Relaxed structures: Fm-3m LiI(111) on P63/mmc MoS2(0001)

4 cells of LiI(111) on 7 of MoS2(0001), with [1-10] along [5-4-10]; the film is strained by −0.5% and −0.5% in the plane and +0.3% along its normal. The learned potential PET-MAD placed the film on the substrate, for up to three pairs of terminations. DFT then relaxed up to 6 Å on each side of the interface, with the rest of the substrate held and the rest of the film rigid, and the same atoms of each slab alone.

The interface (24 I, 24 Li, 28 Mo and 56 S atoms), relaxed in r2SCAN+rVV10:
132
Lattice="-1.5874 8.2483 0 -6.3495 -5.4989 0 0 0 57.6" pbc="T T F"
S -6.351 -1.832 7.235
S -3.176 -1.832 7.235
S -4.763 0.918 7.235
S -1.589 0.918 7.235
S -6.351 3.667 7.235
S -3.176 3.667 7.235
S -1.589 6.417 7.235
Mo -6.352 -3.666 8.79
Mo -4.764 -0.916 8.79
Mo -1.59 -0.916 8.79
Mo -6.352 1.833 8.79
Mo -3.177 1.833 8.79
Mo -4.764 4.583 8.79
Mo -1.59 4.583 8.79
S -6.352 -1.831 10.346
S -3.177 -1.831 10.346
S -4.764 0.918 10.346
S -1.589 0.918 10.346
S -6.352 3.668 10.346
S -3.177 3.668 10.346
S -1.589 6.417 10.346
S -6.349 -3.666 13.396
S -4.762 -0.916 13.396
S -1.587 -0.916 13.396
S -6.349 1.833 13.396
S -3.175 1.833 13.396
S -4.762 4.582 13.396
S -1.587 4.582 13.396
Mo -6.349 -1.833 14.951
Mo -3.175 -1.833 14.951
Mo -4.762 0.916 14.951
Mo -1.587 0.916 14.951
Mo -6.349 3.666 14.951
Mo -3.175 3.666 14.951
Mo -1.587 6.415 14.951
S -6.349 -3.666 16.507
S -4.762 -0.916 16.507
S -1.587 -0.916 16.507
S -6.349 1.833 16.507
S -3.175 1.833 16.507
S -4.762 4.582 16.507
S -1.587 4.582 16.507
S -6.349 -1.833 19.597
S -3.175 -1.833 19.597
S -4.762 0.916 19.597
S -1.587 0.916 19.597
S -6.349 3.666 19.597
S -3.175 3.666 19.597
S -1.587 6.415 19.597
Mo -6.349 -3.666 21.153
Mo -4.762 -0.916 21.153
Mo -1.587 -0.916 21.153
Mo -6.349 1.833 21.153
Mo -3.175 1.833 21.153
Mo -4.762 4.582 21.153
Mo -1.587 4.582 21.153
S -6.349 -1.833 22.708
S -3.175 -1.833 22.708
S -4.762 0.916 22.708
S -1.587 0.916 22.708
S -6.349 3.666 22.708
S -3.175 3.666 22.708
S -1.587 6.415 22.708
S -6.334 -3.664 25.779
S -4.749 -0.913 25.758
S -1.575 -0.907 25.764
S -6.34 1.839 25.778
S -3.163 1.838 25.767
S -4.75 4.579 25.769
S -1.581 4.587 25.769
Mo -6.337 -1.822 27.318
Mo -3.159 -1.832 27.314
Mo -4.746 0.914 27.319
Mo -1.583 0.921 27.327
Mo -6.33 3.673 27.336
Mo -3.164 3.666 27.329
Mo -1.586 6.417 27.324
S -6.336 -3.653 28.882
S -4.74 -0.918 28.86
S -1.585 -0.907 28.875
S -6.34 1.825 28.88
S -3.172 1.833 28.881
S -4.741 4.594 28.885
S -1.575 4.586 28.884
Li -6.052 -2.914 31.441
Li -6.806 1.261 31.446
I -5.149 -0.58 32.447
I -2.072 2.128 32.438
I -5.902 3.565 32.41
I -2.849 6.249 32.416
Li -0.501 0.298 34.043
Li -1.3 4.423 34.046
Li -3.527 -2.416 34.247
Li -4.327 1.707 34.257
I -5.965 -2.887 35.869
I -2.791 -0.139 35.907
I -6.762 1.244 35.867
I -3.584 3.988 35.908
Li -5.175 -0.596 37.608
Li -2 2.153 37.608
Li -5.968 3.528 37.608
Li -2.793 6.277 37.608
I -3.587 -2.429 39.337
I -0.412 0.32 39.337
I -4.381 1.695 39.337
I -1.206 4.444 39.337
Li -5.968 -2.888 41.066
Li -2.793 -0.138 41.066
Li -6.762 1.236 41.066
Li -3.587 3.986 41.066
I -5.175 -0.596 42.794
I -2 2.153 42.794
I -5.968 3.528 42.794
I -2.793 6.277 42.794
Li -3.587 -2.429 44.523
Li -0.412 0.32 44.523
Li -4.381 1.695 44.523
Li -1.206 4.444 44.523
I -5.967 -2.891 46.189
I -6.761 1.233 46.189
I -2.794 -0.143 46.253
I -3.588 3.981 46.253
Li -5.263 -0.612 47.85
Li -6.056 3.512 47.85
Li -1.891 2.177 48.048
Li -2.685 6.301 48.048
I -0.325 0.336 49.634
I -1.118 4.46 49.634
I -3.683 -2.454 49.708
I -4.477 1.67 49.708
Li -2.731 -0.131 50.436
Li -3.525 3.993 50.436

The strained slab of Fm-3m LiI(111) alone (24 I and 24 Li atoms), relaxed in r2SCAN+rVV10:
48
Lattice="-1.5874 8.2483 0 -6.3495 -5.4989 0 0 0 32" pbc="T T F"
Li -6.022 -2.901 6.573
Li -6.814 1.224 6.581
I -5.054 -0.576 7.303
I -5.846 3.551 7.301
I -2.064 2.138 7.403
I -2.857 6.263 7.402
Li -0.535 0.297 9.026
Li -1.324 4.42 9.019
Li -3.51 -2.41 9.189
Li -4.299 1.723 9.198
I -5.955 -2.887 10.796
I -6.747 1.236 10.796
I -2.793 -0.14 10.866
I -3.585 3.985 10.866
Li -5.172 -0.599 12.542
Li -1.997 2.151 12.542
Li -5.966 3.525 12.542
Li -2.791 6.275 12.542
I -3.584 -2.432 14.271
I -0.41 0.318 14.271
I -4.378 1.692 14.271
I -1.203 4.442 14.271
Li -5.966 -2.89 16
Li -2.791 -0.141 16
Li -6.759 1.234 16
Li -3.584 3.984 16
I -5.172 -0.599 17.729
I -1.997 2.151 17.729
I -5.966 3.525 17.729
I -2.791 6.275 17.729
Li -3.584 -2.432 19.457
Li -0.41 0.318 19.457
Li -4.378 1.692 19.457
Li -1.203 4.442 19.457
I -5.964 -2.893 21.123
I -6.758 1.231 21.123
I -2.792 -0.146 21.188
I -3.585 3.979 21.188
Li -5.26 -0.614 22.784
Li -6.054 3.51 22.784
Li -1.889 2.175 22.983
Li -2.682 6.299 22.983
I -3.681 -2.456 24.642
I -0.322 0.334 24.569
I -4.474 1.668 24.642
I -1.116 4.458 24.569
Li -2.728 -0.134 25.37
Li -3.522 3.99 25.37

The interface (24 I, 24 Li, 28 Mo and 56 S atoms), relaxed in r2SCAN+rVV10:
132
Lattice="-1.5874 8.2483 0 -6.3495 -5.4989 0 0 0 60.48" pbc="T T F"
S -6.351 -1.832 7.455
S -3.176 -1.832 7.455
S -4.763 0.918 7.455
S -1.589 0.918 7.455
S -6.351 3.667 7.455
S -3.176 3.667 7.455
S -1.589 6.417 7.455
Mo -6.352 -3.666 9.011
Mo -4.764 -0.916 9.011
Mo -1.59 -0.916 9.011
Mo -6.352 1.833 9.011
Mo -3.177 1.833 9.011
Mo -4.764 4.583 9.011
Mo -1.59 4.583 9.011
S -6.352 -1.831 10.567
S -3.177 -1.831 10.567
S -4.764 0.918 10.567
S -1.589 0.918 10.567
S -6.352 3.668 10.567
S -3.177 3.668 10.567
S -1.589 6.417 10.567
S -6.349 -3.666 13.616
S -4.762 -0.916 13.616
S -1.587 -0.916 13.616
S -6.349 1.833 13.616
S -3.175 1.833 13.616
S -4.762 4.582 13.616
S -1.587 4.582 13.616
Mo -6.349 -1.833 15.172
Mo -3.175 -1.833 15.172
Mo -4.762 0.916 15.172
Mo -1.587 0.916 15.172
Mo -6.349 3.666 15.172
Mo -3.175 3.666 15.172
Mo -1.587 6.415 15.172
S -6.349 -3.666 16.728
S -4.762 -0.916 16.728
S -1.587 -0.916 16.728
S -6.349 1.833 16.728
S -3.175 1.833 16.728
S -4.762 4.582 16.728
S -1.587 4.582 16.728
S -6.349 -1.833 19.817
S -3.175 -1.833 19.817
S -4.762 0.916 19.817
S -1.587 0.916 19.817
S -6.349 3.666 19.817
S -3.175 3.666 19.817
S -1.587 6.415 19.817
Mo -6.349 -3.666 21.373
Mo -4.762 -0.916 21.373
Mo -1.587 -0.916 21.373
Mo -6.349 1.833 21.373
Mo -3.175 1.833 21.373
Mo -4.762 4.582 21.373
Mo -1.587 4.582 21.373
S -6.349 -1.833 22.929
S -3.175 -1.833 22.929
S -4.762 0.916 22.929
S -1.587 0.916 22.929
S -6.349 3.666 22.929
S -3.175 3.666 22.929
S -1.587 6.415 22.929
S -6.343 -3.663 25.99
S -4.761 -0.915 25.991
S -1.588 -0.918 25.987
S -6.348 1.836 25.989
S -3.173 1.835 25.987
S -4.761 4.585 25.993
S -1.587 4.581 25.99
Mo -6.349 -1.833 27.546
Mo -3.174 -1.831 27.548
Mo -4.76 0.918 27.543
Mo -1.583 0.916 27.538
Mo -6.348 3.666 27.547
Mo -3.173 3.666 27.546
Mo -1.587 6.414 27.541
S -6.348 -3.666 29.103
S -4.765 -0.911 29.097
S -1.581 -0.913 29.096
S -6.353 1.831 29.095
S -3.164 1.829 29.09
S -4.76 4.584 29.101
S -1.587 4.584 29.104
I -4.573 2.41 32.435
I -3.269 -1.644 32.49
Li -2.891 0.732 33.747
Li -3.598 4.569 33.772
Li -5.136 -2.023 34.382
Li -6.1 2.081 34.569
I -1.401 2.967 35.444
I -2.193 7.091 35.771
I -4.582 0.218 36.025
I -5.379 4.364 36.036
Li -6.269 -4.398 37.48
Li -7.067 -0.232 37.482
Li -2.924 -1.591 37.622
Li -3.776 2.518 37.644
I -5.38 -2.068 39.31
I -2.206 0.682 39.31
I -6.174 2.056 39.31
I -2.999 4.806 39.31
Li -4.587 0.223 41.039
Li -1.412 2.973 41.039
Li -5.38 4.348 41.039
Li -2.206 7.097 41.039
I -6.174 -4.359 42.767
I -2.999 -1.61 42.767
I -6.968 -0.235 42.767
I -3.793 2.515 42.767
Li -5.38 -2.068 44.496
Li -2.206 0.682 44.496
Li -6.174 2.056 44.496
Li -2.999 4.806 44.496
I -4.587 0.223 46.225
I -1.412 2.973 46.225
I -5.38 4.348 46.225
I -2.206 7.097 46.225
Li -6.265 -4.368 47.902
Li -7.059 -0.244 47.902
Li -2.897 -1.581 48.035
Li -3.69 2.543 48.035
I -5.381 -2.066 49.475
I -6.174 2.059 49.475
I -2.216 0.678 49.832
I -3.009 4.802 49.832
Li -4.752 0.195 51.012
Li -5.546 4.319 51.012
Li -0.685 3.121 51.749
Li -1.478 7.245 51.749
I -5.624 -4.247 53.096
I -6.418 -0.123 53.096

The strained slab of Fm-3m LiI(111) alone (24 I and 24 Li atoms), relaxed in r2SCAN+rVV10:
48
Lattice="-1.5874 8.2483 0 -6.3495 -5.4989 0 0 0 34.56" pbc="T T F"
I -4.5 2.358 6.94
I -3.309 -1.701 7.007
Li -2.933 0.635 8.315
Li -3.666 4.528 8.332
Li -5.138 -2.026 8.967
Li -6.078 2.067 9.085
I -1.398 2.987 10.116
I -2.193 7.105 10.313
I -4.578 0.218 10.582
I -5.379 4.351 10.582
Li -6.263 -4.399 12.04
Li -7.061 -0.275 12.014
Li -2.913 -1.596 12.155
Li -3.743 2.527 12.182
I -5.383 -2.071 13.833
I -2.208 0.678 13.833
I -6.177 2.053 13.833
I -3.002 4.802 13.833
Li -4.589 0.22 15.562
Li -1.415 2.97 15.562
Li -5.383 4.344 15.562
Li -2.208 7.094 15.562
I -6.177 -4.362 17.291
I -3.002 -1.613 17.291
I -6.971 -0.238 17.291
I -3.796 2.511 17.291
Li -5.383 -2.071 19.02
Li -2.208 0.678 19.02
Li -6.177 2.053 19.02
Li -3.002 4.802 19.02
I -4.589 0.22 20.748
I -1.415 2.97 20.748
I -5.383 4.344 20.748
I -2.208 7.094 20.748
Li -6.268 -4.372 22.425
Li -7.061 -0.247 22.425
Li -2.9 -1.584 22.558
Li -3.693 2.54 22.558
I -5.383 -2.069 23.998
I -6.177 2.055 23.998
I -2.218 0.674 24.355
I -3.012 4.799 24.355
Li -4.755 0.191 25.535
Li -5.549 4.316 25.535
Li -0.688 3.118 26.272
Li -1.481 7.242 26.272
I -5.627 -4.25 27.619
I -6.421 -0.126 27.619
